Relaxed structures from a DFT study of an O vacancy in amorphous In-Ga-Zn oxide (In:Ga:Zn = 3:1:2)

They can include metastable forms and reference structures, such as a clean host or a free molecule. Learned potentials proposed many of the starting structures, and made any amorphous part.

A periodic cell (Ga12In36O95Zn24, charge +2), relaxed in HSE06:
167
Lattice="12.8884 0 0 0 12.8884 0 0 0 12.8884" pbc="T T T"
O 2.866 8.792 0.027
Zn 3.477 1.462 0.122
In 9.188 5.334 0.079
In 10.562 2.101 0.166
O 10.607 6.952 0.262
O 9.54 0.015 0.455
O 4.461 3.024 0.567
O 8.535 2.333 0.724
In 6.574 3.048 0.715
O 0.496 7.266 0.998
O 1.965 1.042 1.239
O 4.932 10.494 1.196
O 8.062 7.582 1.336
Zn 10.763 11.441 1.272
O 5.113 7.402 1.398
In 6.439 9.026 1.423
Ga 5.623 12.307 1.421
O 0.324 4.56 1.457
O 7.474 11.677 1.514
In 0.369 2.48 1.636
Zn 6.495 6.043 1.647
In 1.516 8.921 1.742
O 12.445 12.279 1.679
Ga 8.347 0.77 1.768
In 11.813 6.107 1.94
O 6.487 1.126 2.019
O 9.832 5.218 2.11
O 2.177 10.872 2.07
O 11.218 2.253 2.3
O 6.066 4.275 2.381
Zn 4.217 3.679 2.451
O 2.993 5.089 2.823
Zn 2.924 0.894 2.981
O 10.248 10.872 3.045
O 4.534 12.453 2.962
In 9.041 6.997 3.204
O 11.044 7.579 3.205
In 4.014 10.382 3.213
O 2.844 8.523 3.346
In 0.674 11.678 3.35
O 9.058 0.382 3.393
O 6.234 9.736 3.355
O 0.158 9.651 3.547
In 8.231 10.991 3.532
O 1.167 2.499 3.56
Zn 10.96 0.741 3.671
O 8.34 3.247 3.721
In 10.3 3.832 3.703
O 7.063 6.483 3.671
O 4.133 2.226 3.854
In 1.28 4.574 3.94
O 12.124 4.964 3.908
In 3.707 6.68 3.856
In 5.748 0.84 4.069
O 8.772 8.962 4.273
In 10.968 9.406 4.308
In 6.885 4.447 4.38
O 2.127 12.793 4.449
Zn 8.432 1.638 4.808
O 1.667 6.542 4.788
In 6.729 8.366 4.823
O 7.088 12.18 4.771
O 12.357 12.827 4.815
O 9.724 5.734 4.997
Zn 11.526 6.472 4.964
In 1.231 8.658 5.07
O 10.314 2.103 5.16
O 5.029 4.769 5.256
O 3.835 10.386 5.299
In 0.933 1.524 5.363
O 4.793 7.47 5.405
Zn 3.828 3.257 5.533
O 6.649 2 5.561
O 12.04 8.126 5.735
O 2.071 3.986 5.849
O 1.128 10.505 6.308
In 2.91 11.883 6.303
O 6.562 9.793 6.445
Ga 6.568 11.594 6.445
O 7.234 7.23 6.451
Zn 4.122 8.923 6.517
O 10.814 10.473 6.485
Zn 8.854 6.194 6.621
O 5.091 12.759 6.628
O 12.593 2.67 6.65
O 7.508 4.634 6.747
In 2.068 5.969 6.781
In 12.487 11.825 6.82
Ga 10.867 2.1 6.883
In 5.679 5.893 6.894
O 2.229 8.112 6.892
O 1.624 0.522 7.079
Ga 5.758 1.534 7.133
O 4.187 2.489 7.391
Zn 11.029 8.629 7.389
Zn 9.653 11.633 7.48
O 11.076 0.376 7.629
O 7.824 12.076 7.725
O 0.493 5.298 7.904
O 9.788 2.996 8.042
O 3.788 5.829 8.017
O 9.361 7.652 8.005
Ga 0.464 3.491 8.085
Ga 8.035 3.56 8.108
In 7.132 8.53 8.057
In 1.089 9.324 8.205
O 4.797 8.989 8.37
O 6.829 2.197 8.481
O 3.046 11.652 8.498
In 2.95 1.051 8.713
Zn 3.7 4.017 8.699
O 12.365 8.193 8.728
O 12.875 11.046 8.85
O 6.279 6.608 8.869
O 2.026 3.079 8.998
Zn 12.623 6.344 9.3
Zn 4.421 7.294 9.345
Ga 3.877 10.271 9.361
O 12.207 2.765 9.506
O 9.992 11.552 9.527
O 10.806 5.683 9.579
Zn 8.001 11.401 9.583
Ga 9.71 7.117 9.746
O 7.562 9.545 9.721
In 11.109 0.488 9.751
O 4.755 0.998 9.802
O 8.126 4.25 9.816
O 2.468 9.101 9.765
Ga 5.864 2.443 10.069
In 10.27 3.755 10.094
Zn 1.199 11.923 10.07
O 4.999 4.094 10.258
O 1.819 0.797 10.465
In 6.765 5.652 10.683
In 11.329 10.417 10.694
O 10.492 8.462 10.782
O 9.931 1.715 10.875
In 0.841 2.534 10.905
O 4.811 10.701 10.877
Zn 6.185 9.271 11.021
O 0.466 6.216 11.133
Zn 5.464 12.588 11.067
O 8.505 6.783 11.163
O 5.213 7.542 11.204
O 12.214 12.321 11.159
O 7.5 12.27 11.297
Zn 1.701 9.41 11.479
Zn 8.249 1.207 11.578
O 6.595 2.094 11.669
Zn 3.92 4.12 11.923
O 1.976 11.377 11.865
In 12.153 7.605 11.979
O 12.76 9.537 11.963
O 2.057 3.505 12.157
O 10.522 4.02 12.174
O 3.356 5.857 12.482
In 9.109 8.402 12.505
O 7.373 9.657 12.542
O 12.614 1.761 12.631
Ga 4.122 7.454 12.724
O 9.953 10.384 12.663
Zn 3.651 10.904 12.698
Ga 8.339 11.355 12.712
O 7.1 5.03 12.761
In 1.407 5.443 12.828
O 4.635 12.828 12.823
In 0.655 12.627 12.859

A periodic cell (Ga12In36O95Zn24, charge +2), relaxed in r2SCAN:
167
Lattice="12.8884 0 0 0 12.8884 0 0 0 12.8884" pbc="T T T"
Zn 3.506 1.454 0.132
In 10.601 2.162 0.114
In 9.197 5.268 0.056
O 10.585 6.936 0.233
O 9.252 0.047 0.579
O 4.435 3.041 0.626
In 6.56 3.051 0.688
O 8.643 2.63 0.861
O 0.461 7.216 0.886
O 1.99 1.034 1.235
O 4.871 10.448 1.227
Zn 10.78 11.491 1.188
O 5.074 7.285 1.363
O 8.017 7.55 1.363
Ga 5.637 12.236 1.449
O 0.456 4.562 1.494
In 6.414 9.034 1.5
In 0.397 2.468 1.639
Zn 6.575 6.019 1.586
O 12.418 12.378 1.577
In 1.401 8.905 1.662
O 7.344 11.248 1.684
Ga 8.447 1.139 1.928
In 11.822 6.088 1.901
O 2.115 10.879 1.93
O 6.572 1.041 2
O 9.831 5.198 2.102
O 11.219 2.219 2.305
O 6.128 4.271 2.38
Zn 4.252 3.75 2.525
Zn 2.975 0.907 2.952
O 3.19 5.255 3.005
O 4.538 12.439 2.964
O 10.463 11.065 3.091
In 9.07 6.956 3.189
O 11.053 7.601 3.156
In 3.843 10.395 3.197
In 0.611 11.697 3.238
O 2.674 8.503 3.324
O 5.505 8.949 3.416
O 0.126 9.665 3.442
O 9.026 0.458 3.523
In 4.185 7.04 3.458
In 8.458 11.227 3.528
O 1.281 2.587 3.552
Zn 10.972 0.752 3.69
O 8.383 3.159 3.727
In 10.34 3.837 3.725
O 7.056 6.479 3.705
O 12.13 4.923 3.826
O 4.196 2.204 3.856
In 1.353 4.707 3.851
In 5.799 0.79 4.089
O 8.703 9.114 4.064
In 10.977 9.423 4.248
O 2.116 12.741 4.347
In 6.964 4.433 4.378
O 6.934 11.944 4.696
In 6.859 8.436 4.841
O 12.347 12.825 4.779
O 1.153 6.564 4.856
O 9.81 5.8 4.986
Zn 11.746 6.482 4.951
In 1.191 8.697 5.01
Zn 8.538 1.733 5.053
O 10.409 2.15 5.227
In 0.932 1.456 5.257
O 3.812 10.378 5.293
O 5.197 4.525 5.38
O 6.74 1.832 5.648
Zn 3.882 3.161 5.561
O 4.397 7.143 5.587
O 11.939 8.242 5.727
O 2.18 4.055 5.909
O 1.039 10.56 6.258
In 2.856 11.853 6.296
O 7.208 7.207 6.409
Zn 4.196 8.904 6.473
O 6.471 9.735 6.465
O 10.671 10.525 6.492
Ga 6.503 11.544 6.451
O 12.715 2.724 6.568
In 2.4 6.221 6.551
Zn 8.898 6.2 6.608
O 5.048 12.718 6.648
O 7.63 4.629 6.748
O 2.241 8.292 6.838
In 12.379 11.813 6.795
In 5.699 5.813 6.906
O 1.707 0.58 7.014
Ga 11.016 2.174 6.97
Ga 5.796 1.449 7.214
O 4.238 2.453 7.433
Ga 1.038 3.755 7.448
Zn 10.955 8.685 7.376
Zn 9.584 11.732 7.519
O 11.068 0.399 7.608
O 0.739 5.514 7.722
O 7.725 12.07 7.747
O 9.314 7.665 7.988
O 9.815 2.994 8.053
Ga 8.068 3.551 8.132
O 3.83 5.803 8.09
In 7.12 8.474 8.085
In 1.027 9.316 8.184
O 4.793 8.949 8.381
O 6.886 2.162 8.522
O 2.967 11.611 8.528
In 2.979 1.05 8.693
O 12.278 8.205 8.732
Zn 3.766 4.006 8.756
O 2.031 3.118 8.885
O 6.319 6.575 8.856
O 12.821 11.037 8.856
Zn 12.651 6.294 9.13
Zn 4.414 7.251 9.346
Ga 3.829 10.211 9.36
O 10.82 5.681 9.48
O 9.945 11.621 9.54
O 12.026 2.512 9.56
Zn 7.975 11.369 9.624
Ga 9.716 7.106 9.719
O 2.424 9.029 9.747
O 7.556 9.517 9.74
In 11.12 0.557 9.793
O 4.798 0.956 9.81
O 8.141 4.21 9.854
Zn 1.237 11.919 9.992
Ga 5.938 2.385 10.12
In 10.308 3.74 10.084
O 5.058 4.037 10.298
O 1.808 0.809 10.426
In 11.348 10.419 10.614
In 0.809 2.596 10.718
In 6.764 5.636 10.678
O 10.439 8.492 10.761
O 4.754 10.639 10.889
O 9.844 1.689 10.996
O 0.418 6.146 11.011
Zn 6.149 9.244 11.014
O 8.526 6.742 11.147
Zn 5.404 12.507 11.076
O 5.215 7.49 11.187
O 12.176 12.299 11.186
Zn 1.663 9.397 11.447
O 7.41 12.145 11.37
Zn 8.241 1.007 11.662
O 6.636 2.009 11.739
O 1.98 11.363 11.794
Zn 3.922 4.076 11.918
In 12.116 7.556 11.87
O 2.064 3.461 12.038
O 12.729 9.504 11.964
O 10.661 4.091 12.146
O 3.329 5.817 12.421
In 9.085 8.378 12.5
O 7.313 9.56 12.539
O 12.647 1.812 12.603
O 7.09 5.016 12.738
In 1.363 5.391 12.706
Ga 4.083 7.415 12.675
O 9.888 10.4 12.739
Zn 3.584 10.868 12.742
Ga 8.228 11.275 12.843
In 0.689 12.686 12.764
O 2.843 8.763 12.886
O 4.639 12.796 12.856

A periodic cell (Ga12In36O95Zn24, charge +2), relaxed in HSE06:
167
Lattice="12.8884 0 0 0 12.8884 0 0 0 12.8884" pbc="T T T"
In 9.202 5.31 0.042
O 2.841 8.765 0.006
In 10.612 2.214 0.122
Zn 3.546 1.416 0.18
O 10.576 6.96 0.226
O 4.451 3.029 0.616
O 9.223 12.886 0.577
In 6.579 3.055 0.676
O 8.643 2.581 0.869
O 0.446 7.249 0.888
O 1.989 1.048 1.241
Zn 10.766 11.461 1.189
O 4.865 10.428 1.262
O 0.429 4.577 1.433
O 5.063 7.279 1.374
O 8.011 7.543 1.357
In 6.404 9.015 1.514
Ga 5.641 12.207 1.484
In 0.415 2.5 1.633
Zn 6.572 6.02 1.571
O 12.419 12.33 1.57
In 1.425 8.89 1.685
O 7.336 11.22 1.705
Ga 8.434 1.083 1.909
In 11.828 6.09 1.884
O 6.569 1.012 2.026
O 2.123 10.85 1.966
O 9.844 5.203 2.08
O 11.241 2.236 2.293
O 6.136 4.267 2.361
Zn 4.26 3.743 2.527
Zn 2.975 0.89 2.969
O 3.19 5.241 3.041
O 4.54 12.419 2.992
O 11.043 7.59 3.13
O 10.449 11.047 3.096
In 9.072 6.944 3.171
In 3.843 10.377 3.218
In 0.604 11.681 3.233
O 2.666 8.486 3.348
O 5.5 8.918 3.432
O 0.128 9.658 3.447
O 9.039 0.458 3.514
In 4.168 7.031 3.475
In 8.459 11.221 3.534
O 1.256 2.604 3.563
Zn 10.977 0.784 3.69
O 8.407 3.209 3.749
In 10.356 3.856 3.713
O 7.079 6.477 3.704
O 12.145 4.931 3.796
O 4.199 2.192 3.862
In 1.36 4.707 3.894
In 5.796 0.774 4.105
O 8.698 9.108 4.053
In 10.972 9.398 4.198
O 2.083 12.729 4.331
In 6.961 4.447 4.353
O 6.957 11.942 4.706
In 6.875 8.437 4.841
O 12.34 12.822 4.78
Zn 11.746 6.484 4.938
O 1.132 6.561 4.885
Zn 8.548 1.75 5.022
O 9.825 5.812 4.981
In 1.167 8.691 5.019
In 0.923 1.443 5.248
O 10.424 2.169 5.224
O 3.803 10.383 5.303
O 5.225 4.525 5.375
O 6.753 1.82 5.636
Zn 3.901 3.168 5.571
O 4.368 7.124 5.595
O 11.913 8.264 5.695
O 2.196 4.075 5.915
O 1.025 10.574 6.261
In 2.847 11.854 6.29
O 7.189 7.204 6.404
Zn 4.178 8.893 6.468
O 6.483 9.728 6.464
O 10.637 10.537 6.512
Ga 6.513 11.538 6.456
O 12.733 2.71 6.577
In 2.392 6.231 6.574
Zn 8.884 6.189 6.597
O 5.075 12.726 6.64
O 7.628 4.632 6.775
O 2.212 8.297 6.833
In 12.336 11.784 6.773
In 5.701 5.808 6.901
O 1.804 0.636 6.966
Ga 11.028 2.175 6.967
Ga 5.821 1.453 7.207
Zn 10.926 8.69 7.35
O 4.277 2.464 7.441
Ga 1.058 3.75 7.444
Zn 9.581 11.767 7.545
O 11.085 0.404 7.616
O 0.753 5.502 7.74
O 7.719 12.062 7.76
O 9.3 7.659 7.985
O 9.825 2.986 8.056
Ga 8.079 3.544 8.14
O 3.844 5.797 8.082
In 7.115 8.464 8.079
In 1.011 9.327 8.177
O 4.772 8.945 8.379
O 6.894 2.161 8.53
O 2.988 11.627 8.502
In 3.012 1.053 8.676
O 12.263 8.22 8.692
Zn 3.781 4.005 8.767
O 12.819 11.045 8.837
O 2.048 3.115 8.874
O 6.326 6.568 8.858
Zn 12.642 6.311 9.124
Zn 4.439 7.242 9.341
Ga 3.818 10.221 9.346
O 10.816 5.682 9.474
O 12.022 2.515 9.588
Zn 7.979 11.351 9.635
O 9.948 11.637 9.556
Ga 9.725 7.114 9.713
O 2.384 9.093 9.739
O 7.527 9.507 9.727
In 11.116 0.572 9.809
O 4.803 0.959 9.827
O 8.158 4.209 9.855
Zn 1.234 11.924 10
Ga 5.946 2.38 10.129
In 10.313 3.746 10.081
O 5.068 4.031 10.316
O 1.82 0.813 10.377
In 11.376 10.419 10.544
In 0.827 2.575 10.697
In 6.786 5.623 10.666
O 10.431 8.51 10.748
O 4.736 10.639 10.88
O 9.858 1.69 11.027
O 0.402 6.222 11.01
Zn 6.128 9.241 11.013
O 8.529 6.749 11.14
Zn 5.408 12.499 11.085
O 5.194 7.481 11.192
O 12.194 12.303 11.157
O 7.411 12.129 11.375
Zn 1.669 9.427 11.466
Zn 8.258 0.985 11.694
O 6.659 2.01 11.74
O 1.975 11.396 11.828
Zn 3.903 4.085 11.933
In 12.099 7.602 11.889
O 12.718 9.531 11.908
O 2.034 3.509 11.991
O 10.633 4.111 12.136
O 3.307 5.819 12.465
In 9.067 8.384 12.487
O 12.647 1.813 12.617
O 7.282 9.543 12.55
O 7.113 5.013 12.727
In 1.335 5.41 12.662
Ga 4.074 7.41 12.683
O 9.852 10.364 12.773
Zn 3.587 10.869 12.76
In 0.659 12.696 12.77
Ga 8.207 11.248 12.854
O 4.665 12.765 12.881

A periodic cell (Ga12In36O95Zn24, charge +2), relaxed in r2SCAN:
167
Lattice="12.8884 0 0 0 12.8884 0 0 0 12.8884" pbc="T T T"
In 1.444 5.491 0.043
Zn 3.517 1.243 0.123
In 10.571 1.968 0.072
In 9.163 4.954 0.315
O 10.454 6.78 0.326
In 0.766 12.506 0.283
O 4.415 2.942 0.491
O 9.342 0.2 0.627
In 6.513 2.977 0.582
O 8.627 2.759 0.812
O 0.411 7.158 1.018
O 4.781 10.519 1.122
O 2.016 1.132 1.298
In 1.206 9.045 1.445
Zn 10.674 11.659 1.375
O 0.33 4.552 1.538
O 5.049 7.41 1.523
O 7.95 7.641 1.468
In 6.399 9.154 1.459
Ga 5.703 12.29 1.462
O 7.378 11.357 1.619
In 0.307 2.464 1.673
Zn 6.503 6.046 1.685
O 1.739 11.049 1.686
O 12.274 12.637 1.917
In 11.765 6.084 2.036
O 6.611 1.121 2.098
Ga 8.476 1.406 2.099
O 11.142 2.335 2.345
O 6.081 4.214 2.312
O 9.794 5.206 2.301
Zn 4.218 3.663 2.388
O 3.038 5.125 2.708
Zn 2.931 0.978 3.004
O 2.69 8.659 3.011
O 4.543 12.44 2.955
In 3.933 10.39 3.125
O 10.371 10.91 3.133
In 9.009 7.023 3.297
O 11.011 7.609 3.28
O 5.962 9.68 3.411
In 0.574 11.728 3.422
O 9.144 0.38 3.468
In 3.728 6.888 3.524
In 8.356 11.092 3.543
Zn 11.054 0.755 3.612
O 1.204 2.555 3.561
O 8.371 2.993 3.614
O 0.134 9.697 3.558
O 7.062 6.375 3.724
O 4.184 2.237 3.854
In 10.322 3.827 3.859
In 1.331 4.67 3.853
O 12.159 5.008 4.001
In 5.761 0.789 4.134
In 6.895 4.268 4.306
O 8.683 9.033 4.289
In 10.995 9.427 4.419
O 2.142 12.772 4.379
O 1.77 6.67 4.676
In 6.648 8.358 4.8
O 7.172 12.163 4.833
O 12.369 0.078 4.885
Zn 8.513 1.524 4.994
In 1.388 8.798 5.003
O 9.757 5.696 5.075
Zn 11.556 6.506 5.059
O 3.474 10.192 5.187
O 10.323 2.165 5.288
O 5.101 4.642 5.261
O 4.7 7.43 5.322
In 0.946 1.673 5.384
Zn 3.798 3.259 5.515
O 6.721 2.024 5.579
O 2.067 4.046 5.806
O 12.062 8.151 5.83
In 2.916 11.897 6.22
O 1.049 10.596 6.289
O 7.245 7.244 6.417
O 5.12 12.795 6.433
Zn 4.136 8.907 6.527
O 6.272 9.771 6.493
O 10.803 10.518 6.526
Ga 6.59 11.564 6.482
In 2.147 6.075 6.674
Zn 8.844 6.151 6.668
O 12.631 2.747 6.767
O 7.539 4.601 6.769
In 5.7 5.846 6.818
In 12.489 11.994 6.832
O 2.182 8.198 6.945
O 1.611 0.534 6.979
Ga 10.905 2.172 7.012
Ga 5.739 1.571 7.096
O 4.149 2.454 7.373
Zn 10.994 8.694 7.439
Zn 9.711 11.676 7.615
O 11.028 0.435 7.709
O 7.827 12.004 7.784
O 0.586 5.463 7.883
O 3.815 5.806 7.978
O 9.384 7.599 8.03
In 7.096 8.491 8.049
O 9.826 3.148 8.099
Ga 0.536 3.659 8.142
In 0.942 9.481 8.132
Ga 8.032 3.563 8.177
O 3.244 11.767 8.358
O 6.78 2.183 8.518
O 4.604 8.908 8.461
In 2.757 1.021 8.713
Zn 3.735 4 8.663
O 6.298 6.567 8.825
O 12.293 8.337 8.854
O 12.814 11.28 8.854
O 2.084 3.088 9.041
Zn 12.698 6.481 9.261
Zn 4.478 7.166 9.342
Ga 3.816 10.332 9.342
O 12.293 3.287 9.586
O 7.529 9.517 9.688
Zn 8.098 11.319 9.652
O 10.075 11.502 9.673
In 11.557 0.239 9.808
O 8.226 4.34 9.838
Ga 9.641 7.198 9.813
O 0.889 0.77 9.856
O 2.127 9.709 9.869
O 4.505 1.064 10.015
Ga 5.775 2.397 10.105
In 10.349 3.858 10.131
O 10.977 5.946 10.061
O 5.01 4.103 10.274
Zn 1.221 11.698 10.315
In 6.763 5.642 10.712
O 10.166 1.583 10.793
In 0.761 2.528 10.95
O 10.384 8.509 10.95
O 4.801 10.671 10.854
Zn 6.171 9.221 11.002
O 0.818 6.647 11.089
O 8.338 6.944 11.093
In 11.253 10.364 11.095
Zn 5.441 12.526 11.052
Zn 8.394 1.096 11.225
O 5.193 7.498 11.216
Zn 1.563 8.53 11.266
O 7.513 12.24 11.295
O 6.845 2.136 11.533
O 12.286 12.073 11.555
Zn 3.853 4.084 11.889
In 11.937 7.356 11.932
O 2.34 12.084 11.86
O 1.974 3.615 12.101
O 10.652 3.956 12.211
O 12.842 9.292 12.205
O 7.326 9.655 12.507
O 3.414 5.827 12.576
In 8.985 8.313 12.624
Zn 3.527 10.746 12.557
O 12.648 1.691 12.671
O 2.83 8.777 12.749
O 4.994 0.099 12.842
O 7.082 5.049 12.781
Ga 4.141 7.449 12.776
Ga 8.267 11.409 12.823
O 9.888 10.447 12.876

A periodic cell (Ga12In36O95Zn24, charge +2), relaxed in HSE06:
167
Lattice="12.8884 0 0 0 12.8884 0 0 0 12.8884" pbc="T T T"
Zn 3.492 1.25 0.131
In 10.605 1.984 0.088
In 9.186 4.938 0.324
O 10.458 6.778 0.294
In 0.715 12.527 0.275
O 9.34 0.168 0.545
O 4.428 2.93 0.5
In 6.531 2.993 0.612
O 8.637 2.709 0.852
O 0.424 7.198 1.012
O 4.755 10.492 1.195
O 1.999 1.14 1.334
In 6.38 9.127 1.433
Zn 10.637 11.594 1.368
O 0.311 4.576 1.459
O 5.035 7.428 1.514
O 7.957 7.652 1.451
In 1.245 9.044 1.484
Ga 5.672 12.272 1.469
O 1.637 11.054 1.622
O 7.367 11.387 1.577
In 0.34 2.511 1.676
Zn 6.497 6.07 1.664
Ga 8.456 1.198 1.943
O 12.21 12.603 1.913
In 11.788 6.103 2.011
O 6.591 1.109 2.065
O 11.184 2.353 2.316
O 6.062 4.246 2.299
O 9.825 5.227 2.279
Zn 4.208 3.674 2.393
O 3.032 5.128 2.788
Zn 2.947 0.958 3.028
O 4.561 12.436 2.99
O 2.695 8.73 3.088
O 10.243 10.872 3.107
O 11.017 7.617 3.245
In 4.051 10.374 3.238
In 9.024 7.026 3.276
O 9.114 0.421 3.441
O 6.107 9.693 3.404
In 0.568 11.726 3.384
In 8.244 10.988 3.541
Zn 11.036 0.765 3.575
O 1.182 2.584 3.595
In 3.663 6.914 3.556
O 0.1 9.719 3.572
O 8.372 3.154 3.712
O 7.071 6.415 3.693
In 10.334 3.849 3.834
O 4.197 2.235 3.863
In 1.338 4.67 3.933
O 12.175 5.022 3.96
In 5.793 0.807 4.126
In 6.875 4.356 4.282
O 8.703 8.972 4.328
In 10.954 9.433 4.386
O 2.113 12.748 4.367
O 1.735 6.689 4.7
In 6.655 8.313 4.817
O 7.124 12.123 4.8
O 12.349 0.044 4.869
Zn 8.529 1.62 4.934
Zn 11.553 6.518 5.016
In 1.268 8.77 5.04
O 9.769 5.726 5.061
O 10.373 2.178 5.255
O 5.146 4.651 5.319
O 4.695 7.464 5.278
O 3.64 10.286 5.263
In 0.905 1.612 5.359
Zn 3.833 3.26 5.54
O 6.733 1.969 5.6
O 2.127 4.107 5.839
O 12.05 8.17 5.788
In 2.928 11.919 6.241
O 1.081 10.587 6.29
O 7.219 7.192 6.432
Zn 4.128 8.893 6.536
O 6.363 9.739 6.498
O 10.803 10.519 6.502
Ga 6.592 11.545 6.473
O 5.137 12.768 6.508
In 2.177 6.092 6.701
Zn 8.846 6.124 6.662
O 12.66 2.739 6.76
In 12.48 11.95 6.806
O 7.565 4.59 6.868
In 5.741 5.787 6.908
O 2.17 8.204 6.935
O 1.658 0.559 6.955
Ga 10.929 2.168 6.987
Ga 5.768 1.538 7.125
O 4.196 2.457 7.39
Zn 10.995 8.703 7.417
Zn 9.722 11.701 7.592
O 11.059 0.432 7.687
O 7.843 12.006 7.753
O 0.62 5.459 7.892
O 3.842 5.809 8
O 9.377 7.612 8.019
In 7.151 8.471 8.04
O 9.852 3.107 8.109
Ga 0.561 3.656 8.134
In 0.955 9.491 8.146
Ga 8.062 3.509 8.224
O 3.209 11.786 8.39
O 4.579 8.933 8.464
O 6.797 2.152 8.557
In 2.765 1.03 8.712
Zn 3.754 3.991 8.681
O 12.307 8.325 8.802
O 12.816 11.281 8.821
O 6.317 6.575 8.866
O 2.101 3.076 9.031
Zn 12.689 6.473 9.251
Zn 4.498 7.195 9.353
Ga 3.8 10.351 9.356
O 12.324 3.318 9.592
Zn 8.088 11.324 9.613
O 7.498 9.528 9.669
O 10.073 11.507 9.654
In 11.548 0.235 9.79
O 0.873 0.783 9.833
Ga 9.649 7.193 9.795
O 8.251 4.285 9.882
O 2.115 9.719 9.873
O 4.502 1.077 10.027
O 10.963 5.931 10.021
Ga 5.79 2.387 10.138
In 10.377 3.845 10.131
O 5.039 4.098 10.3
Zn 1.207 11.719 10.309
In 6.8 5.611 10.709
O 10.188 1.575 10.812
In 0.766 2.517 10.94
O 10.372 8.51 10.924
O 4.773 10.679 10.872
Zn 6.14 9.224 10.976
O 0.791 6.67 11.092
O 8.334 6.946 11.061
In 11.221 10.375 11.082
Zn 5.429 12.533 11.061
O 5.163 7.508 11.231
Zn 8.411 1.083 11.274
Zn 1.541 8.572 11.29
O 7.502 12.227 11.273
O 12.262 12.08 11.529
O 6.832 2.1 11.584
Zn 3.861 4.099 11.918
In 11.928 7.399 11.928
O 2.3 12.119 11.873
O 1.976 3.626 12.06
O 12.795 9.312 12.147
O 10.639 3.945 12.205
O 7.298 9.624 12.499
O 3.39 5.831 12.621
In 8.97 8.288 12.594
Zn 3.511 10.803 12.603
O 12.672 1.704 12.683
O 7.124 5.042 12.783
Ga 4.112 7.459 12.776
O 2.812 8.792 12.771
O 9.853 10.415 12.844
Ga 8.226 11.352 12.775
O 4.905 0.016 12.857
In 1.411 5.503 12.865
